Relaxed structures: Pm-3m YB6(110) on Pm-3m LaMg(110)

2 cells of YB6(110) on 2 of LaMg(110), with [1-1-1] along [1-11]; the film is strained by −3.0% and −3.0% in the plane and +2.3% along its normal. The learned potential PET-MAD placed the film on the substrate, for up to three pairs of terminations. DFT then relaxed up to 6 Å on each side of the interface, with the rest of the substrate held and the rest of the film rigid, and the same atoms of each slab alone.

The interface (48 B, 10 La, 10 Mg and 8 Y atoms), relaxed in r2SCAN+rVV10:
76
Lattice="3.9634 5.6052 0 -3.9634 5.6052 0 0 0 38.4" pbc="T T F"
La -0.001 5.597 7.473
Mg -1.983 8.399 7.48
Mg 1.98 8.399 7.48
La -0.001 11.202 7.473
La -0.002 2.804 10.189
Mg -1.978 5.608 10.157
Mg 1.985 5.608 10.157
La -0.002 8.409 10.189
La 0 0 12.972
Mg -1.982 2.803 12.972
Mg 1.982 2.803 12.972
La 0 5.605 12.972
La 0.001 2.193 15.486
La 0.001 7.797 15.479
Mg -1.981 4.982 16.155
Mg 1.984 4.982 16.156
Mg -1.966 7.534 18.131
Mg 1.971 7.534 18.131
La 0.005 4.701 19.544
La 0.005 10.311 19.544
B -1.977 6.713 20.291
B 1.987 6.713 20.291
B -1.977 8.274 20.311
B 1.987 8.274 20.311
B -1.977 3.806 21.456
B 1.987 3.806 21.456
B -1.976 5.583 21.453
B 1.987 5.583 21.453
Y 0.005 1.891 22.291
B -3.166 4.696 22.348
B -0.787 4.696 22.348
B 0.798 4.696 22.348
B 3.176 4.696 22.348
Y 0.005 7.497 22.289
B -1.977 3.835 23.229
B 1.987 3.835 23.229
B -1.976 5.56 23.227
B 1.987 5.56 23.227
B -1.976 6.64 24.43
B 1.987 6.64 24.43
B -1.976 8.36 24.431
B 1.987 8.36 24.431
Y 0.006 4.696 25.191
Y 0.006 10.301 25.194
B -0.784 1.893 25.305
B 0.795 1.893 25.305
B -0.784 7.498 25.306
B 0.795 7.498 25.305
B -1.976 6.635 26.18
B 1.987 6.635 26.18
B -1.976 8.362 26.18
B 1.987 8.362 26.18
B -1.977 3.826 27.385
B 1.987 3.826 27.385
B -1.977 5.564 27.384
B 1.986 5.564 27.384
B -3.167 4.696 28.237
B -0.789 4.696 28.237
B 0.796 4.696 28.237
B 3.175 4.696 28.237
Y 0.017 1.891 28.408
Y 0.017 7.496 28.408
B -1.979 3.808 29.135
B 1.985 3.808 29.135
B -1.978 5.582 29.134
B 1.986 5.582 29.134
B -1.981 6.592 30.431
B 1.983 6.592 30.431
B -1.981 8.401 30.43
B 1.983 8.401 30.43
Y -0.002 4.704 30.744
Y -0.002 10.309 30.744
B -0.764 1.89 31.084
B 0.764 1.889 31.086
B -0.764 7.495 31.084
B 0.764 7.494 31.086

The strained slab of Pm-3m YB6(110) alone (48 B and 8 Y atoms), relaxed in r2SCAN+rVV10:
56
Lattice="3.9634 5.6052 0 -3.9634 5.6052 0 0 0 24" pbc="T T F"
B -1.979 6.737 6.644
B 1.985 6.737 6.644
B -1.979 8.211 6.644
B 1.985 8.212 6.644
B -1.978 3.819 7.647
B 1.985 3.819 7.647
B -1.978 5.524 7.647
B 1.986 5.524 7.647
Y 0.002 1.869 8.297
Y 0.002 7.475 8.297
B -3.169 4.672 8.558
B -0.786 4.671 8.557
B 0.795 4.672 8.558
B 3.177 4.671 8.557
B -1.977 3.809 9.428
B 1.987 3.809 9.428
B -1.977 5.535 9.427
B 1.986 5.535 9.428
B -1.975 6.615 10.647
B 1.989 6.615 10.648
B -1.975 8.335 10.649
B 1.989 8.335 10.649
Y 0.006 4.683 11.421
Y 0.006 10.288 11.421
B -0.783 1.869 11.525
B 0.799 1.869 11.525
B -0.784 7.474 11.525
B 0.799 7.474 11.526
B -1.974 6.611 12.398
B 1.99 6.611 12.398
B -1.974 8.338 12.398
B 1.99 8.338 12.398
B -1.974 3.802 13.603
B 1.989 3.802 13.603
B -1.975 5.539 13.602
B 1.988 5.539 13.602
B -3.165 4.672 14.455
B -0.786 4.671 14.455
B 0.799 4.671 14.455
B 3.177 4.671 14.455
Y 0.019 1.867 14.627
Y 0.019 7.472 14.627
B -1.976 3.783 15.353
B 1.987 3.783 15.353
B -1.975 5.557 15.352
B 1.988 5.557 15.352
B -1.978 6.568 16.649
B 1.985 6.568 16.649
B -1.978 8.377 16.648
B 1.985 8.377 16.648
Y 0.001 4.68 16.962
Y 0.001 10.285 16.962
B -0.761 1.866 17.302
B 0.766 1.864 17.304
B -0.761 7.471 17.302
B 0.766 7.47 17.304
